Relaxed structures from a DFT study of Ruddlesden-Popper Sr2TiO4 with 1 Sn for Ti in 4 formula units; stress-free

They can include metastable forms, forms that only their symmetry keeps from distorting, and reference structures, such as a clean host or a free molecule. Many lattices were held, and may come from another functional. Learned potentials proposed many of the starting structures, and made any amorphous part.

A crystal, started in the Ruddlesden–Popper n = 1 structure (SnSr8Ti3O16), relaxed in PBEsol with the lattice free:
{"group": "P4/m", "cell": {"a": 5.527, "c": 12.565}, "sites": [["O", "2g", 0, 0, 0.16], ["O", "2h", 0.5, 0.5, 0.1654], ["O", "4i", 0, 0.5, 0.3432], ["O", "4j", 0.218, 0.7312, 0], ["O", "4k", 0.2499, 0.25, 0.5], ["Sn", "1c", 0.5, 0.5, 0], ["Sr", "2g", 0, 0, 0.356], ["Sr", "2h", 0.5, 0.5, 0.3578], ["Sr", "4i", 0, 0.5, 0.1491], ["Ti", "1a", 0, 0, 0], ["Ti", "2f", 0, 0.5, 0.5]]}

A crystal, started in the Ruddlesden–Popper n = 1 structure (SnSr8Ti3O16), relaxed in r2SCAN+rVV10 with the lattice free:
{"group": "P4/m", "cell": {"a": 5.537, "c": 12.582}, "sites": [["O", "2g", 0, 0, 0.1597], ["O", "2h", 0.5, 0.5, 0.1646], ["O", "4i", 0, 0.5, 0.3431], ["O", "4j", 0.2332, 0.7454, 0], ["O", "4k", 0.2499, 0.25, 0.5], ["Sn", "1c", 0.5, 0.5, 0], ["Sr", "2g", 0, 0, 0.3557], ["Sr", "2h", 0.5, 0.5, 0.3573], ["Sr", "4i", 0, 0.5, 0.1482], ["Ti", "1a", 0, 0, 0], ["Ti", "2f", 0, 0.5, 0.5]]}

A crystal, started in the Ruddlesden–Popper n = 1 structure (SnSr8Ti3O16), relaxed in LDA with the lattice free:
{"group": "P4/m", "cell": {"a": 5.472, "c": 12.449}, "sites": [["O", "2g", 0, 0, 0.1603], ["O", "2h", 0.5, 0.5, 0.1658], ["O", "4i", 0, 0.5, 0.3429], ["O", "4j", 0.218, 0.7312, 0], ["O", "4k", 0.2499, 0.25, 0.5], ["Sn", "1c", 0.5, 0.5, 0], ["Sr", "2g", 0, 0, 0.356], ["Sr", "2h", 0.5, 0.5, 0.3578], ["Sr", "4i", 0, 0.5, 0.1492], ["Ti", "1a", 0, 0, 0], ["Ti", "2f", 0, 0.5, 0.5]]}
